Relaxed crystal structures

ZrAs2 (P4/nmm), relaxed in r2SCAN:
{"group": "P4/nmm", "origin": 2, "cell": {"a": 3.762, "c": 8.171}, "sites": [["As", "2a", 0.75, 0.25, 0], ["Zr", "2c", 0.25, 0.25, 0.2688], ["As", "2c", 0.25, 0.25, 0.619]]}

Co5As (P4/mmm), relaxed in r2SCAN:
{"group": "P4/mmm", "cell": {"a": 3.548, "c": 12.338}, "sites": [["Co", "2f", 0, 0.5, 0], ["Co", "2g", 0, 0, 0.1377], ["Co", "2h", 0.5, 0.5, 0.1433], ["Co", "4i", 0, 0.5, 0.2761], ["As", "2g", 0, 0, 0.3995]]}

Zr4As5 (P-3m1), relaxed in r2SCAN:
{"group": "P-3m1", "cell": {"a": 3.847, "c": 15.278}, "sites": [["As", "1a", 0, 0, 0], ["Zr", "2d", "1/3", "2/3", 0.0997], ["As", "2d", "2/3", "1/3", 0.2102], ["Zr", "2d", "1/3", "2/3", 0.3237], ["As", "2c", 0, 0, 0.4194]]}

Zr4As5 (R-3m), relaxed in r2SCAN:
{"group": "R-3m", "cell": {"a": 3.855, "c": 48.247}, "sites": [["As", "3a", 0, 0, 0], ["Zr", "6c", 0, 0, 0.6986], ["As", "6c", 0, 0, 0.3996], ["Zr", "6c", 0, 0, 0.7704], ["As", "6c", 0, 0, 0.1321]]}

ZrAs2 (P-3m1), relaxed in r2SCAN:
{"group": "P-3m1", "cell": {"a": 3.69, "c": 5.774}, "sites": [["Zr", "1a", 0, 0, 0], ["As", "2d", "1/3", "2/3", 0.291]]}

Zr10As11 (P-6m2), relaxed in r2SCAN:
{"group": "P-6m2", "cell": {"a": 3.836, "c": 34.698}, "sites": [["As", "1c", "1/3", "2/3", 0], ["Zr", "2i", "2/3", "1/3", 0.0495], ["As", "2g", 0, 0, 0.0929], ["Zr", "2h", "1/3", "2/3", 0.1362], ["As", "2i", "2/3", "1/3", 0.1856], ["Zr", "2h", "1/3", "2/3", 0.235], ["As", "2g", 0, 0, 0.2786], ["Zr", "2i", "2/3", "1/3", 0.3224], ["As", "2h", "1/3", "2/3", 0.3713], ["Zr", "2i", "2/3", "1/3", 0.4211], ["As", "2g", 0, 0, 0.4638]]}

Zr4As5 (P63/mmc), relaxed in r2SCAN:
{"group": "P6_3/mmc", "cell": {"a": 3.85, "c": 30.635}, "sites": [["As", "2a", 0, 0, 0], ["Zr", "4f", "1/3", "2/3", 0.0498], ["As", "4f", "2/3", "1/3", 0.1048], ["Zr", "4f", "1/3", "2/3", 0.1609], ["As", "4e", 0, 0, 0.2091]]}

Zr12As13 (P-3m1), relaxed in r2SCAN:
{"group": "P-3m1", "cell": {"a": 3.835, "c": 41.088}, "sites": [["As", "1a", 0, 0, 0], ["Zr", "2d", "1/3", "2/3", 0.0366], ["As", "2d", "2/3", "1/3", 0.0784], ["Zr", "2d", "1/3", "2/3", 0.1202], ["As", "2c", 0, 0, 0.1568], ["Zr", "2d", "2/3", "1/3", 0.1934], ["As", "2d", "1/3", "2/3", 0.2351], ["Zr", "2d", "2/3", "1/3", 0.2768], ["As", "2c", 0, 0, 0.3137], ["Zr", "2d", "1/3", "2/3", 0.3506], ["As", "2d", "2/3", "1/3", 0.392], ["Zr", "2d", "1/3", "2/3", 0.4343], ["As", "2c", 0, 0, 0.4701]]}

Zr4Co2As5 (P-3m1), relaxed in r2SCAN:
{"group": "P-3m1", "cell": {"a": 3.962, "c": 15.169}, "sites": [["As", "1a", 0, 0, 0], ["Zr", "2d", "1/3", "2/3", 0.0989], ["As", "2d", "2/3", "1/3", 0.2166], ["Co", "2c", 0, 0, 0.1838], ["Zr", "2d", "1/3", "2/3", 0.3253], ["As", "2c", 0, 0, 0.421]]}

Zr12Co4As13 (P-3m1), relaxed in r2SCAN:
{"group": "P-3m1", "cell": {"a": 3.918, "c": 41.222}, "sites": [["As", "1a", 0, 0, 0], ["Zr", "2d", "1/3", "2/3", 0.0391], ["As", "2d", "2/3", "1/3", 0.0784], ["Co", "2c", 0, 0, 0.0911], ["Zr", "2d", "1/3", "2/3", 0.1223], ["As", "2c", 0, 0, 0.1588], ["Zr", "2d", "2/3", "1/3", 0.1957], ["As", "2d", "1/3", "2/3", 0.2389], ["Co", "2c", 0, 0, 0.2284], ["Zr", "2d", "2/3", "1/3", 0.2798], ["As", "2c", 0, 0, 0.3169], ["Zr", "2d", "1/3", "2/3", 0.3536], ["As", "2d", "2/3", "1/3", 0.3937], ["Zr", "2d", "1/3", "2/3", 0.4354], ["As", "2c", 0, 0, 0.4698]]}

Zr2CoAs2 (P-3m1), relaxed in r2SCAN:
{"group": "P-3m1", "cell": {"a": 3.927, "c": 13.094}, "sites": [["As", "1a", 0, 0, 0], ["Zr", "2d", "1/3", "2/3", 0.1158], ["As", "2d", "2/3", "1/3", 0.2535], ["Co", "2c", 0, 0, 0.2138], ["Zr", "2d", "1/3", "2/3", 0.3774], ["As", "1b", 0, 0, 0.5]]}

Zr16Co4As17 (P-3m1), relaxed in r2SCAN:
{"group": "P-3m1", "cell": {"a": 3.903, "c": 54.023}, "sites": [["As", "1a", 0, 0, 0], ["Zr", "2d", "1/3", "2/3", 0.03], ["As", "2d", "2/3", "1/3", 0.06], ["Co", "2c", 0, 0, 0.0698], ["Zr", "2d", "1/3", "2/3", 0.0936], ["As", "2c", 0, 0, 0.1216], ["Zr", "2d", "2/3", "1/3", 0.1499], ["As", "2d", "1/3", "2/3", 0.1829], ["Co", "2c", 0, 0, 0.1751], ["Zr", "2d", "2/3", "1/3", 0.2144], ["As", "2c", 0, 0, 0.2426], ["Zr", "2d", "1/3", "2/3", 0.2705], ["As", "2d", "2/3", "1/3", 0.3014], ["Zr", "2d", "1/3", "2/3", 0.3329], ["As", "2c", 0, 0, 0.3603], ["Zr", "2d", "2/3", "1/3", 0.3879], ["As", "2d", "1/3", "2/3", 0.4189], ["Zr", "2d", "2/3", "1/3", 0.4507], ["As", "2c", 0, 0, 0.4772]]}

Zr20Co6As21 (P-3m1), relaxed in r2SCAN:
{"group": "P-3m1", "cell": {"a": 3.909, "c": 67.099}, "sites": [["As", "1a", 0, 0, 0], ["Zr", "2d", "2/3", "1/3", 0.0227], ["Co", "2c", 0, 0, 0.0419], ["As", "2d", "1/3", "2/3", 0.0497], ["Zr", "2d", "2/3", "1/3", 0.074], ["As", "2c", 0, 0, 0.098], ["Zr", "2d", "1/3", "2/3", 0.1221], ["As", "2d", "2/3", "1/3", 0.1463], ["Co", "2c", 0, 0, 0.1541], ["Zr", "2d", "1/3", "2/3", 0.1733], ["As", "2c", 0, 0, 0.1958], ["Zr", "2d", "2/3", "1/3", 0.2185], ["As", "2d", "1/3", "2/3", 0.2451], ["Co", "2c", 0, 0, 0.2388], ["Zr", "2d", "2/3", "1/3", 0.2704], ["As", "2c", 0, 0, 0.2931], ["Zr", "2d", "1/3", "2/3", 0.3154], ["As", "2d", "2/3", "1/3", 0.3403], ["Zr", "2d", "1/3", "2/3", 0.3656], ["As", "2c", 0, 0, 0.3877], ["Zr", "2d", "2/3", "1/3", 0.4098], ["As", "2d", "1/3", "2/3", 0.4348], ["Zr", "2d", "2/3", "1/3", 0.4603], ["As", "2c", 0, 0, 0.4816]]}

Zr16Co2As17 (P-3m1), relaxed in r2SCAN:
{"group": "P-3m1", "cell": {"a": 3.878, "c": 53.875}, "sites": [["As", "1a", 0, 0, 0], ["Zr", "2d", "1/3", "2/3", 0.0284], ["Co", "2c", 0, 0, 0.0544], ["As", "2d", "2/3", "1/3", 0.0619], ["Zr", "2d", "1/3", "2/3", 0.0937], ["As", "2c", 0, 0, 0.122], ["Zr", "2d", "2/3", "1/3", 0.1501], ["As", "2d", "1/3", "2/3", 0.1813], ["Zr", "2d", "2/3", "1/3", 0.2131], ["As", "2c", 0, 0, 0.2406], ["Zr", "2d", "1/3", "2/3", 0.2682], ["As", "2d", "2/3", "1/3", 0.2998], ["Zr", "2d", "1/3", "2/3", 0.3313], ["As", "2c", 0, 0, 0.3591], ["Zr", "2d", "2/3", "1/3", 0.387], ["As", "2d", "1/3", "2/3", 0.4182], ["Zr", "2d", "2/3", "1/3", 0.4503], ["As", "2c", 0, 0, 0.4771]]}

Zr16Co2As17 (R-3m), relaxed in r2SCAN:
{"group": "R-3m", "cell": {"a": 3.819, "c": 164.466}, "sites": [["As", "3a", 0, 0, 0], ["Zr", "6c", 0, 0, 0.6759], ["As", "6c", 0, 0, 0.353], ["Zr", "6c", 0, 0, 0.6968], ["As", "6c", 0, 0, 0.0393], ["Zr", "6c", 0, 0, 0.3818], ["As", "6c", 0, 0, 0.7256], ["Zr", "6c", 0, 0, 0.4028], ["As", "6c", 0, 0, 0.0786], ["Zr", "6c", 0, 0, 0.7545], ["As", "6c", 0, 0, 0.4316], ["Zr", "6c", 0, 0, 0.7754], ["As", "6c", 0, 0, 0.1179], ["Zr", "6c", 0, 0, 0.4605], ["As", "6c", 0, 0, 0.8043], ["Zr", "6c", 0, 0, 0.4813], ["As", "6c", 0, 0, 0.1579], ["Co", "6c", 0, 0, 0.8281]]}

Zr16Co2As17 (P-3m1), relaxed in r2SCAN:
{"group": "P-3m1", "cell": {"a": 3.827, "c": 54.506}, "sites": [["As", "1a", 0, 0, 0], ["Zr", "2d", "2/3", "1/3", 0.0276], ["As", "2d", "1/3", "2/3", 0.0592], ["Zr", "2d", "2/3", "1/3", 0.0907], ["As", "2c", 0, 0, 0.1184], ["Zr", "2d", "1/3", "2/3", 0.146], ["As", "2d", "2/3", "1/3", 0.1776], ["Zr", "2d", "1/3", "2/3", 0.2091], ["As", "2c", 0, 0, 0.2368], ["Zr", "2d", "2/3", "1/3", 0.2644], ["As", "2d", "1/3", "2/3", 0.296], ["Zr", "2d", "2/3", "1/3", 0.3273], ["As", "2c", 0, 0, 0.3553], ["Zr", "2d", "1/3", "2/3", 0.3832], ["As", "2d", "2/3", "1/3", 0.4138], ["Zr", "2c", 0, 0, 0.4438], ["As", "2d", "1/3", "2/3", 0.4738], ["Co", "2d", "2/3", "1/3", 0.484]]}

Zr12As13 (P2/m), relaxed in r2SCAN:
{"group": "P2/m", "cell": {"a": 6.648, "b": 3.827, "c": 41.769, "beta": 92.78}, "sites": [["As", "1a", 0, 0, 0], ["As", "1e", 0.5, 0.5, 0], ["Zr", "2m", 0.678, 0, 0.036], ["Zr", "2n", 0.178, 0.5, 0.036], ["As", "2m", 0.3571, 0, 0.0773], ["As", "2n", 0.8576, 0.5, 0.0772], ["Zr", "2m", 0.7037, 0, 0.118], ["Zr", "2n", 0.2014, 0.5, 0.1179], ["As", "2m", 0.0461, 0, 0.1556], ["As", "2n", 0.5476, 0.5, 0.1546], ["Zr", "2m", 0.395, 0, 0.192], ["Zr", "2n", 0.8861, 0.5, 0.1938], ["As", "2m", 0.7345, 0, 0.2313], ["As", "2n", 0.2379, 0.5, 0.2321], ["Zr", "2m", 0.423, 0, 0.2726], ["As", "2m", 0.1017, 0, 0.3073], ["As", "2n", 0.617, 0.5, 0.3065], ["Zr", "2m", 0.787, 0, 0.3441], ["Zr", "2n", 0.283, 0.5, 0.3442], ["As", "2m", 0.4666, 0, 0.385], ["As", "2n", 0.965, 0.5, 0.385], ["Zr", "2m", 0.8113, 0, 0.4251], ["Zr", "2n", 0.3101, 0.5, 0.4249], ["As", "2m", 0.1554, 0, 0.4622], ["As", "2n", 0.655, 0.5, 0.462], ["Zr", "1g", 0.5, 0, 0.5], ["Zr", "1f", 0, 0.5, 0.5]]}

Zr12As13 (R-3m), relaxed in r2SCAN:
{"group": "R-3m", "cell": {"a": 3.824, "c": 242.794}, "sites": [["As", "3a", 0, 0, 0], ["Zr", "6c", 0, 0, 0.3395], ["As", "6c", 0, 0, 0.68], ["Zr", "6c", 0, 0, 0.3537], ["As", "6c", 0, 0, 0.0266], ["Zr", "6c", 0, 0, 0.6995], ["As", "6c", 0, 0, 0.3732], ["Zr", "6c", 0, 0, 0.7136], ["As", "6c", 0, 0, 0.0532], ["Zr", "6c", 0, 0, 0.3927], ["As", "6c", 0, 0, 0.7332], ["Zr", "6c", 0, 0, 0.4069], ["As", "6c", 0, 0, 0.0798], ["Zr", "6c", 0, 0, 0.7527], ["As", "6c", 0, 0, 0.4264], ["Zr", "6c", 0, 0, 0.7668], ["As", "6c", 0, 0, 0.1064], ["Zr", "6c", 0, 0, 0.446], ["As", "6c", 0, 0, 0.7864], ["Zr", "6c", 0, 0, 0.4601], ["As", "6c", 0, 0, 0.133], ["Zr", "6c", 0, 0, 0.8059], ["As", "6c", 0, 0, 0.4797], ["Zr", "6c", 0, 0, 0.8197], ["As", "6c", 0, 0, 0.1603], ["As", "3b", 0, 0, 0.5]]}

Zr12As13 (P-3m1), relaxed in r2SCAN:
{"group": "P-3m1", "cell": {"a": 3.828, "c": 122.742}, "sites": [["As", "1a", 0, 0, 0], ["Zr", "2d", "1/3", "2/3", 0.0123], ["As", "2d", "2/3", "1/3", 0.0263], ["Zr", "2d", "1/3", "2/3", 0.0403], ["As", "2c", 0, 0, 0.0526], ["Zr", "2d", "2/3", "1/3", 0.0648], ["As", "2d", "1/3", "2/3", 0.0788], ["Zr", "2d", "2/3", "1/3", 0.0929], ["As", "2c", 0, 0, 0.1051], ["Zr", "2d", "1/3", "2/3", 0.1174], ["As", "2d", "2/3", "1/3", 0.1314], ["Zr", "2d", "1/3", "2/3", 0.1454], ["As", "2c", 0, 0, 0.1577], ["Zr", "2d", "2/3", "1/3", 0.1699], ["As", "2d", "1/3", "2/3", 0.1839], ["Zr", "2d", "2/3", "1/3", 0.198], ["As", "2c", 0, 0, 0.2102], ["Zr", "2d", "1/3", "2/3", 0.2225], ["As", "2d", "2/3", "1/3", 0.2365], ["Zr", "2d", "1/3", "2/3", 0.2505], ["As", "2c", 0, 0, 0.2628], ["Zr", "2d", "2/3", "1/3", 0.275], ["As", "2d", "1/3", "2/3", 0.2891], ["Zr", "2d", "2/3", "1/3", 0.3031], ["As", "2c", 0, 0, 0.3153], ["Zr", "2d", "1/3", "2/3", 0.3276], ["As", "2d", "2/3", "1/3", 0.3416], ["Zr", "2d", "1/3", "2/3", 0.3556], ["As", "2c", 0, 0, 0.3679], ["Zr", "2d", "2/3", "1/3", 0.3801], ["As", "2d", "1/3", "2/3", 0.3942], ["Zr", "2d", "2/3", "1/3", 0.4081], ["As", "2c", 0, 0, 0.4205], ["Zr", "2d", "1/3", "2/3", 0.4331], ["As", "2d", "2/3", "1/3", 0.4467], ["Zr", "2d", "1/3", "2/3", 0.4614], ["As", "2c", 0, 0, 0.473], ["As", "2d", "2/3", "1/3", 0.4947]]}
